Relaxed structures from a DFT study of SiCl4 adsorbed on hydroxylated monoclinic ZrO2(-111), with 2.3 terminal OH, 2.3 bridging OH and 2.3 H2O per nm²

They can include metastable forms and reference structures, such as a clean host or a free molecule. Learned potentials proposed many of the starting structures, and made any amorphous part.

A slab (Cl4H24O84SiZr36), relaxed in r2SCAN+rVV10 with the first 54 atoms held:
149
Lattice="11.9703 0 0 -4.9808 11.1149 0 0 0 32" pbc="T T F"
H 5.86 0.413 5.001
H 0.212 4.119 5
H 6.529 7.819 5
H 2.756 1.686 5.136
H 9.077 5.382 5.142
H 3.428 9.094 5.138
O 3.111 2.58 5.241
H 2.304 3.185 5.204
O -2.541 6.278 5.242
H 8.622 6.88 5.203
O 3.781 9.988 5.242
H 2.974 10.592 5.203
O 6.649 0.411 5.551
O 0.999 4.117 5.552
O 7.317 7.815 5.551
H 7.423 2.475 5.791
H 1.771 6.178 5.792
H -3.879 9.885 5.791
O 7.936 3.178 6.227
O 2.284 6.881 6.227
O -3.366 10.587 6.227
O 10.723 0.509 6.805
O 5.073 4.215 6.805
O -0.578 7.92 6.805
O 4.259 0.51 6.94
O -1.391 4.214 6.941
O 4.928 7.92 6.941
Zr 9.599 2.321 7.351
Zr 3.822 2.596 7.441
Zr 3.949 6.026 7.35
Zr -1.828 6.301 7.441
Zr -1.702 9.731 7.35
Zr 4.492 10.006 7.441
O 8.315 0.715 7.514
O 2.665 4.42 7.515
O -2.986 8.125 7.513
Zr 6.312 0.16 7.612
O 1.773 2 7.566
Zr 0.662 3.865 7.612
O 8.094 5.705 7.568
Zr 6.982 7.569 7.612
O 2.442 9.41 7.565
Zr 0.514 0.441 7.912
Zr 6.833 4.146 7.912
Zr 1.183 7.851 7.912
O 5.869 2.146 8.228
O 0.219 5.851 8.228
O 6.539 9.556 8.228
O -0.573 2.288 8.497
O 5.747 5.994 8.497
O 0.096 9.698 8.497
O 8.567 3.174 8.825
O 2.917 6.88 8.825
O -2.733 10.584 8.825
O 3.764 2.885 9.499
O -1.866 6.628 9.486
O 4.456 10.323 9.481
O 6.67 0.218 9.88
O 1.029 3.902 9.876
O 7.353 7.623 9.887
O 0.224 0.342 10.043
O 6.539 4.039 10.046
O 0.879 7.733 10.058
Zr 5.507 2.048 10.392
Zr -0.128 5.745 10.396
Zr 6.196 9.459 10.398
O -1.413 4.156 10.585
O 4.918 7.869 10.616
O 4.249 0.455 10.651
Zr -0.264 2.347 10.65
Zr 6.055 6.061 10.662
Zr 0.42 9.757 10.694
Zr 8.592 3.584 10.831
O 4.087 5.43 10.835
Zr 2.937 7.257 10.837
O 9.732 1.747 10.876
O -1.544 9.148 10.919
Zr -2.698 10.988 10.858
Zr 8.47 0.143 11.055
Zr 2.815 3.85 11.092
Zr -2.829 7.556 11.075
O 8.094 5.579 11.431
O 2.474 9.275 11.392
O 1.762 1.863 11.462
O 7.296 2.015 11.631
O 1.669 5.675 11.627
O -3.961 9.45 11.612
O 4.574 2.995 11.996
O -1.154 6.566 11.984
O 5.221 10.392 11.959
O -0.236 2.817 12.678
O 6.079 6.435 12.688
O 0.472 10.166 12.721
O 8.88 3.65 12.976
O 3.325 7.326 12.952
O 2.666 0.057 13.12
O 8.106 0.048 13.199
O -3.191 7.476 13.224
O 2.477 3.734 13.26
O 0.849 7.575 13.524
Zr 2.214 9.104 13.544
Zr 1.44 1.803 13.616
Zr 7.82 5.504 13.583
O 0.216 0.216 13.769
Zr 7.644 2.037 13.765
Zr 2.039 5.776 13.865
O 6.362 8.903 13.944
Zr -3.619 9.472 13.854
Zr 4.543 3.394 14.029
O 6.57 3.905 14.001
Zr -1.104 7.038 14.007
Zr 5.173 10.744 13.999
O 5.621 1.49 14.05
Zr -1.306 3.63 14.161
O 0.1 5.195 14.218
Zr 5.056 7.329 14.183
Zr -0.542 10.938 14.278
O 9.602 1.73 14.513
O 4.138 5.369 14.456
O -1.574 9.071 14.473
O 3.987 9.145 14.641
O -2.385 5.417 14.668
O 3.118 1.838 15.062
O 0.175 2.58 15.227
O 1.179 9.909 15.17
O 6.749 6.483 15.258
O 2.217 6.966 15.605
H 7.266 7.17 15.711
H 0.686 3.063 15.907
O -3.96 9.288 15.897
O 7.338 1.818 16.023
H 1.58 10.182 15.998
H 0.701 7.169 16.064
O -0.302 7.29 16.132
O 5.905 10.824 16.149
H 6.697 10.196 16.21
H 11.285 0.585 16.287
H 6.451 2.097 16.339
O 4.839 3.015 16.258
H 2.713 6.556 16.321
H -0.425 8.226 16.34
H -3.244 9.487 16.511
H 7.999 1.947 16.71
Cl 2.218 4.132 16.698
Si 3.343 2.167 16.784
Cl 4.458 0.145 16.913
H 5.02 3.749 16.859
Cl 1.57 1.091 17.429
Cl 3.938 2.575 18.83

A slab (Cl4H24O84SiZr36), relaxed in r2SCAN+rVV10 with the first 54 atoms held:
149
Lattice="11.9703 0 0 -4.9808 11.1149 0 0 0 32" pbc="T T F"
H 5.86 0.413 5.001
H 0.212 4.119 5
H 6.529 7.819 5
H 2.756 1.686 5.136
H 9.077 5.382 5.142
H 3.428 9.094 5.138
O 3.111 2.58 5.241
H 2.304 3.185 5.204
O -2.541 6.278 5.242
H 8.622 6.88 5.203
O 3.781 9.988 5.242
H 2.974 10.592 5.203
O 6.649 0.411 5.551
O 0.999 4.117 5.552
O 7.317 7.815 5.551
H 7.423 2.475 5.791
H 1.771 6.178 5.792
H -3.879 9.885 5.791
O 7.936 3.178 6.227
O 2.284 6.881 6.227
O -3.366 10.587 6.227
O 10.723 0.509 6.805
O 5.073 4.215 6.805
O -0.578 7.92 6.805
O 4.259 0.51 6.94
O -1.391 4.214 6.941
O 4.928 7.92 6.941
Zr 9.599 2.321 7.351
Zr 3.822 2.596 7.441
Zr 3.949 6.026 7.35
Zr -1.828 6.301 7.441
Zr -1.702 9.731 7.35
Zr 4.492 10.006 7.441
O 8.315 0.715 7.514
O 2.665 4.42 7.515
O -2.986 8.125 7.513
Zr 6.312 0.16 7.612
O 1.773 2 7.566
Zr 0.662 3.865 7.612
O 8.094 5.705 7.568
Zr 6.982 7.569 7.612
O 2.442 9.41 7.565
Zr 0.514 0.441 7.912
Zr 6.833 4.146 7.912
Zr 1.183 7.851 7.912
O 5.869 2.146 8.228
O 0.219 5.851 8.228
O 6.539 9.556 8.228
O -0.573 2.288 8.497
O 5.747 5.994 8.497
O 0.096 9.698 8.497
O 8.567 3.174 8.825
O 2.917 6.88 8.825
O -2.733 10.584 8.825
O 3.761 2.867 9.5
O -1.881 6.594 9.488
O 4.441 10.295 9.483
O 6.666 0.201 9.87
O 1.016 3.891 9.881
O 7.348 7.625 9.889
O 0.221 0.335 10.045
O 6.539 4.03 10.046
O 0.88 7.734 10.041
Zr 5.518 2.044 10.398
Zr -0.14 5.739 10.396
Zr 6.193 9.457 10.395
Zr 6.063 6.045 10.648
O 4.262 0.456 10.693
Zr -0.269 2.341 10.685
O -1.407 4.155 10.681
O 4.923 7.862 10.656
Zr 0.414 9.745 10.652
O 9.721 1.732 10.832
O 4.08 5.423 10.809
Zr 2.941 7.246 10.835
O -1.56 9.162 10.85
Zr 8.586 3.549 10.857
Zr -2.702 10.986 10.857
Zr 8.457 0.144 11.059
Zr 2.812 3.842 11.078
Zr -2.826 7.57 11.073
O 8.112 5.56 11.433
O 2.446 9.257 11.408
O 1.766 1.851 11.464
O 7.294 1.987 11.63
O 1.657 5.682 11.601
O -3.958 9.459 11.631
O 5.216 10.41 11.943
O 4.594 3.024 11.993
O -1.076 6.718 11.962
O -0.271 2.664 12.727
O 6.046 6.332 12.667
O 0.403 10.042 12.718
O 8.867 3.609 13.039
O 3.26 7.296 12.969
O 2.659 0.043 13.148
O 2.467 3.703 13.226
O -3.195 7.47 13.187
O 3.076 11.104 13.198
Zr 1.398 1.789 13.617
Zr 7.803 5.472 13.578
Zr 2.21 9.104 13.557
Zr 1.991 5.705 13.848
O 6.34 8.847 13.838
O 0.226 0.154 13.891
Zr 7.646 1.962 13.882
O -0.026 5.14 13.936
O 0.92 7.555 13.914
Zr -3.638 9.434 13.894
Zr 4.57 3.398 14.013
O 6.577 3.853 14.037
Zr -1.137 7.002 14.004
Zr 5.175 10.686 13.969
O 5.561 1.458 14.059
Zr 5.061 7.274 14.145
Zr -0.534 10.853 14.227
O 9.747 1.576 14.347
Zr -1.356 3.594 14.263
O 4.055 5.386 14.457
O -1.588 9.039 14.556
O -2.415 5.478 14.658
O 3.956 9.059 14.67
O 3.175 1.972 15.076
O 6.72 6.443 15.207
O 1.189 10.013 15.236
O 0.367 2.754 15.263
H 7.233 7.209 15.594
H 1.663 10.723 15.707
H 0.844 3.45 15.753
O 7.875 8.724 15.836
O 7.622 1.46 15.911
O 1.68 5.42 15.893
H 8.372 0.944 16.228
O -0.453 6.938 16.229
O 5.812 10.581 16.205
H 8.752 2.77 16.346
O 9.489 3.434 16.292
H 0.364 6.351 16.264
H 6.473 9.845 16.269
H 11.321 0.253 16.415
H -0.133 7.827 16.433
H 2.442 5.346 16.476
H -3.363 8.765 16.459
H 9.134 4.292 16.556
Cl 1.813 0.204 16.688
Si 3.295 1.849 16.723
Cl 4.862 3.478 16.71
Cl 4.729 0.477 17.369
Cl 2.188 2.904 18.109

A slab (Cl4H24O84SiZr36), relaxed in r2SCAN+rVV10 with the first 54 atoms held:
149
Lattice="11.9703 0 0 -4.9808 11.1149 0 0 0 32" pbc="T T F"
H 5.86 0.413 5.001
H 0.212 4.119 5
H 6.529 7.819 5
H 2.756 1.686 5.136
H 9.077 5.382 5.142
H 3.428 9.094 5.138
O 3.111 2.58 5.241
H 2.304 3.185 5.204
O -2.541 6.278 5.242
H 8.622 6.88 5.203
O 3.781 9.988 5.242
H 2.974 10.592 5.203
O 6.649 0.411 5.551
O 0.999 4.117 5.552
O 7.317 7.815 5.551
H 7.423 2.475 5.791
H 1.771 6.178 5.792
H -3.879 9.885 5.791
O 7.936 3.178 6.227
O 2.284 6.881 6.227
O -3.366 10.587 6.227
O 10.723 0.509 6.805
O 5.073 4.215 6.805
O -0.578 7.92 6.805
O 4.259 0.51 6.94
O -1.391 4.214 6.941
O 4.928 7.92 6.941
Zr 9.599 2.321 7.351
Zr 3.822 2.596 7.441
Zr 3.949 6.026 7.35
Zr -1.828 6.301 7.441
Zr -1.702 9.731 7.35
Zr 4.492 10.006 7.441
O 8.315 0.715 7.514
O 2.665 4.42 7.515
O -2.986 8.125 7.513
Zr 6.312 0.16 7.612
O 1.773 2 7.566
Zr 0.662 3.865 7.612
O 8.094 5.705 7.568
Zr 6.982 7.569 7.612
O 2.442 9.41 7.565
Zr 0.514 0.441 7.912
Zr 6.833 4.146 7.912
Zr 1.183 7.851 7.912
O 5.869 2.146 8.228
O 0.219 5.851 8.228
O 6.539 9.556 8.228
O -0.573 2.288 8.497
O 5.747 5.994 8.497
O 0.096 9.698 8.497
O 8.567 3.174 8.825
O 2.917 6.88 8.825
O -2.733 10.584 8.825
O 3.769 2.897 9.495
O -1.875 6.608 9.488
O 4.439 10.29 9.487
O 6.679 0.186 9.875
O 1.032 3.916 9.879
O 7.332 7.606 9.888
O 0.223 0.343 10.045
O 6.536 4.044 10.05
O 0.894 7.736 10.051
Zr 5.522 2.037 10.385
Zr -0.133 5.748 10.392
Zr 6.187 9.451 10.398
O 4.254 0.454 10.646
O -1.407 4.165 10.617
Zr -0.258 2.353 10.653
Zr 6.055 6.056 10.711
O 4.917 7.861 10.696
Zr 0.416 9.745 10.658
Zr 8.585 3.566 10.832
O 4.077 5.433 10.847
O -1.561 9.144 10.84
Zr -2.709 10.974 10.835
O 9.744 1.738 10.85
Zr 2.945 7.245 10.867
Zr 8.475 0.148 11.062
Zr 2.816 3.854 11.088
Zr -2.837 7.565 11.066
O 1.792 1.873 11.441
O 8.101 5.572 11.435
O 2.468 9.238 11.465
O 7.312 2.005 11.589
O 1.647 5.708 11.649
O -3.987 9.418 11.591
O 4.571 2.982 11.975
O -1.091 6.683 11.979
O 5.238 10.406 11.965
O -0.208 2.794 12.67
O 0.427 10.099 12.678
O 6.029 6.35 12.764
O 8.929 3.609 12.976
O -2.392 11.032 12.979
O 3.274 7.259 13.111
O 8.116 0.064 13.187
O -3.188 7.462 13.215
O 2.517 3.777 13.265
Zr 1.512 1.761 13.574
Zr 7.816 5.442 13.571
Zr 2.165 9.158 13.596
O 0.22 0.22 13.833
Zr 7.688 2.013 13.833
Zr -3.609 9.47 13.845
O 5.679 1.421 13.913
O 6.587 3.83 13.947
Zr 1.954 5.741 13.905
Zr 4.568 3.181 14.008
O 0.023 5.183 14.018
Zr -1.166 7.014 14.003
O 0.88 7.599 13.98
O 6.37 8.903 13.972
Zr 5.193 10.775 14.001
Zr -1.279 3.577 14.157
Zr -0.609 10.947 14.162
Zr 5.101 7.408 14.319
O -1.56 9.068 14.446
O 9.717 1.704 14.528
O 3.936 9.21 14.609
O 3.282 1.644 14.667
O 4.124 5.283 14.706
O -2.382 5.373 14.684
O 0.39 2.663 15.227
O 6.863 6.407 15.173
O 1.079 10.145 15.258
H 4.004 5.347 15.667
H 1.594 10.87 15.666
O 7.345 1.593 15.884
H 0.205 2.025 15.925
O -3.737 9.876 15.877
O 1.89 5.689 15.991
H 7.057 6.554 16.101
H 6.763 10.302 16.24
O 5.784 10.57 16.218
H 6.062 2.471 16.253
O 5.226 3.043 16.254
O -1.041 7.211 16.311
H 8.131 1.575 16.437
H -3.11 9.473 16.483
H -0.338 7.798 16.624
H 5.314 9.807 16.596
H 5.486 3.874 16.666
H -0.987 6.398 16.84
Cl 4.75 7.439 16.869
Si 1.617 5.487 17.517
Cl -0.214 4.544 17.847
Cl 3.008 4.331 18.44
Cl 1.451 7.265 18.515

A slab (Cl4H24O84SiZr36), relaxed in r2SCAN+rVV10 with the first 54 atoms held:
149
Lattice="11.9703 0 0 -4.9808 11.1149 0 0 0 32" pbc="T T F"
H 5.86 0.413 5.001
H 0.212 4.119 5
H 6.529 7.819 5
H 2.756 1.686 5.136
H 9.077 5.382 5.142
H 3.428 9.094 5.138
O 3.111 2.58 5.241
H 2.304 3.185 5.204
O -2.541 6.278 5.242
H 8.622 6.88 5.203
O 3.781 9.988 5.242
H 2.974 10.592 5.203
O 6.649 0.411 5.551
O 0.999 4.117 5.552
O 7.317 7.815 5.551
H 7.423 2.475 5.791
H 1.771 6.178 5.792
H -3.879 9.885 5.791
O 7.936 3.178 6.227
O 2.284 6.881 6.227
O -3.366 10.587 6.227
O 10.723 0.509 6.805
O 5.073 4.215 6.805
O -0.578 7.92 6.805
O 4.259 0.51 6.94
O -1.391 4.214 6.941
O 4.928 7.92 6.941
Zr 9.599 2.321 7.351
Zr 3.822 2.596 7.441
Zr 3.949 6.026 7.35
Zr -1.828 6.301 7.441
Zr -1.702 9.731 7.35
Zr 4.492 10.006 7.441
O 8.315 0.715 7.514
O 2.665 4.42 7.515
O -2.986 8.125 7.513
Zr 6.312 0.16 7.612
O 1.773 2 7.566
Zr 0.662 3.865 7.612
O 8.094 5.705 7.568
Zr 6.982 7.569 7.612
O 2.442 9.41 7.565
Zr 0.514 0.441 7.912
Zr 6.833 4.146 7.912
Zr 1.183 7.851 7.912
O 5.869 2.146 8.228
O 0.219 5.851 8.228
O 6.539 9.556 8.228
O -0.573 2.288 8.497
O 5.747 5.994 8.497
O 0.096 9.698 8.497
O 8.567 3.174 8.825
O 2.917 6.88 8.825
O -2.733 10.584 8.825
O 3.77 2.892 9.494
O -1.884 6.586 9.489
O 4.434 10.288 9.488
O 6.678 0.183 9.876
O 1.024 3.914 9.892
O 7.332 7.603 9.875
O 6.538 4.036 10.045
O 0.892 7.735 10.047
O 0.223 0.347 10.053
Zr 5.523 2.033 10.384
Zr -0.137 5.746 10.4
Zr 6.187 9.456 10.393
O 4.259 0.451 10.655
Zr -0.262 2.358 10.711
O -1.404 4.162 10.666
Zr 6.06 6.043 10.651
O 4.916 7.865 10.698
Zr 0.413 9.742 10.659
O 9.735 1.733 10.844
O 4.076 5.433 10.823
O -1.566 9.145 10.819
Zr -2.71 10.978 10.834
Zr 8.594 3.552 10.852
Zr 2.936 7.243 10.855
Zr 8.47 0.142 11.067
Zr 2.818 3.854 11.087
Zr -2.833 7.566 11.058
O 1.802 1.878 11.444
O 8.094 5.56 11.446
O 2.463 9.235 11.465
O 7.313 1.996 11.6
O 1.64 5.704 11.648
O -3.988 9.418 11.58
O 4.58 2.986 11.969
O -1.081 6.721 11.975
O 5.238 10.424 11.961
O -0.237 2.709 12.743
O 6.015 6.344 12.692
O 0.409 10.056 12.688
O 8.918 3.599 13.029
O -2.373 11.013 12.972
O 3.241 7.241 13.065
O 8.096 0.018 13.205
O -3.21 7.479 13.19
O 2.546 3.793 13.267
Zr 1.5 1.746 13.575
Zr 7.793 5.443 13.571
Zr 2.163 9.146 13.604
Zr 7.703 2.003 13.84
Zr -3.615 9.45 13.827
O 0.259 0.164 13.89
O 5.68 1.423 13.9
Zr 1.916 5.726 13.908
O 6.34 8.89 13.868
Zr 4.57 3.174 14.001
O 6.57 3.855 13.956
O -0.005 5.182 13.997
Zr -1.178 7.04 14.01
O 0.878 7.597 14.018
Zr 5.183 10.743 13.999
Zr 5.1 7.383 14.129
Zr -0.603 10.946 14.167
Zr -1.305 3.588 14.331
O 9.723 1.619 14.465
O -1.596 9.097 14.525
O -2.423 5.461 14.584
O 3.288 1.634 14.678
O 4.149 5.348 14.692
O 3.946 9.118 14.663
O 0.509 2.668 15.186
O 6.709 6.49 15.245
O 1.106 10.159 15.251
H 4.199 5.33 15.659
H 7.24 7.185 15.681
H 1.622 10.87 15.676
O 7.345 1.679 15.888
O -3.997 9.125 15.876
O 1.866 5.706 16.017
H 0.783 2.881 16.083
H 6.059 2.498 16.227
O 5.226 3.094 16.25
O 5.858 10.666 16.207
O -1.049 6.878 16.309
H 6.687 10.1 16.252
H 11.103 0.449 16.447
H -3.213 9.068 16.431
H 8.107 1.82 16.464
H 5.554 3.918 16.631
H -1.264 5.968 16.604
H -0.245 7.14 16.776
Cl 10.268 3.724 16.869
Si 2.229 5.515 17.527
Cl 4.209 6.044 17.853
Cl 2.04 3.585 18.152
Cl 1.124 6.706 18.765
